Relaxed structures: CaIn2Si2

In CaIn2Si2, one Si atom in 12 (5-fold site) was replaced by Ge, As or Sb. All runs used one cell of 30 atoms, in which the atoms and the lattice relaxed.

CaIn2Si2 (P2), relaxed in PBEsol (VASP):
{"group": "P2", "cell": {"a": 4.347, "b": 7.156, "c": 4.36, "beta": 90.15}, "sites": [["Ca", "1d", 0.5, 0.4283, 0.5], ["In", "1b", 0, 0.0622, 0.5], ["In", "1c", 0.5, 0.0612, 0], ["Si", "1a", 0, 0.3225, 0], ["Si", "1d", 0.5, 0.8415, 0.5]]}

Ge substituting for Si (5-fold site) in CaIn2Si2 (P2), 1 in 12, relaxed in PBEsol (VASP):
30
Lattice="-4.3554 -4.3677 -7.1671 4.3554 4.3677 -7.1671 8.6932 -4.3502 0" pbc="T T T"
In 4.347 -2.178 -13.884
Si 8.694 -4.348 -12.022
Ca 2.175 -2.17 -11.258
Ca 6.525 -2.165 -11.258
Ge 2.178 2.184 -8.362
Si 2.162 -6.547 -8.299
Si -2.178 -2.184 -8.3
Si 2.176 -2.171 -8.299
Si 6.522 -2.162 -8.296
Si 6.527 2.179 -8.296
In 4.337 -6.538 -6.728
In -2.181 -4.37 -6.739
In 2.169 -4.359 -6.735
In 6.519 -4.348 -6.739
In 0.001 -2.18 -6.728
In 4.346 -2.172 -6.717
In 8.693 -2.168 -6.708
In 2.176 0.001 -6.711
In 6.524 0.009 -6.712
In 10.873 0.017 -6.711
In 4.356 2.185 -6.708
Si -0.004 -4.361 -4.863
Si 4.342 -4.357 -4.863
Si -0.001 -0.002 -4.855
Si 4.349 0.005 -4.844
Si 8.7 0.013 -4.844
Ca -2.178 -2.184 -4.149
Ca 2.168 -2.185 -4.091
Ca 6.518 -2.18 -4.091
Ca 2.178 2.184 -4.09

As substituting for Si (5-fold site) in CaIn2Si2 (P2), 1 in 12, relaxed in PBEsol (VASP):
30
Lattice="-4.4204 -4.3431 -7.1013 4.4204 4.3431 -7.1013 8.8711 -4.3735 0" pbc="T T T"
In 4.414 -2.165 -13.782
Si 8.847 -4.389 -11.945
Ca 2.252 -2.186 -11.162
Ca 6.645 -2.168 -11.166
Si 2.212 -6.519 -8.21
Si -2.21 -2.172 -8.215
Si 2.239 -2.197 -8.21
Si 6.666 -2.208 -8.225
As 2.21 2.172 -8.225
Si 6.626 2.177 -8.225
In 4.446 -6.526 -6.692
In 0.005 -2.19 -6.692
In 4.457 -2.208 -6.681
In 8.83 -2.203 -6.658
In 6.646 -0.015 -6.669
In 4.462 2.172 -6.658
In 2.225 -4.358 -6.615
In 6.655 -4.38 -6.636
In -2.205 -4.337 -6.636
In 2.225 -0.046 -6.629
In 11.066 0.016 -6.629
Si 4.457 -4.372 -4.798
Si -0.006 -4.344 -4.798
Si 0.024 0.016 -4.844
Si 4.419 0.013 -4.847
Si 8.872 -0.043 -4.847
Ca -2.21 -2.172 -4.079
Ca 2.226 -2.205 -4.064
Ca 6.619 -2.187 -4.06
Ca 2.21 2.172 -4.046

Sb substituting for Si (5-fold site) in CaIn2Si2 (P2), 1 in 12, relaxed in PBEsol (VASP):
30
Lattice="-4.4279 -4.3487 -7.1607 4.4279 4.3487 -7.1607 8.9008 -4.3937 0" pbc="T T T"
In 4.435 -2.188 -13.875
Si 8.893 -4.391 -12.056
Ca 2.27 -2.139 -11.228
Ca 6.689 -2.146 -11.234
Sb 2.214 2.174 -8.422
Si 2.206 -6.554 -8.269
Si -2.214 -2.174 -8.288
Si 2.267 -2.189 -8.269
Si 6.672 -2.156 -8.262
Si 6.656 2.111 -8.262
In 4.449 -6.551 -6.798
In -2.203 -4.37 -6.756
In 6.676 -4.373 -6.756
In 0.024 -2.191 -6.798
In 2.236 -4.371 -6.704
In 4.466 -2.205 -6.714
In 8.831 -2.205 -6.644
In 2.239 -0.074 -6.608
In 6.664 -0.022 -6.626
In 11.09 0.029 -6.608
In 4.498 2.16 -6.644
Si 0.006 -4.351 -4.892
Si 4.466 -4.392 -4.892
Si 0.008 -0.003 -4.895
Si 4.432 -0.006 -4.828
Si 8.896 -0.039 -4.828
Ca -2.214 -2.174 -4.348
Ca 6.631 -2.254 -4.068
Ca 2.212 -2.248 -4.073
Ca 2.214 2.174 -4.066
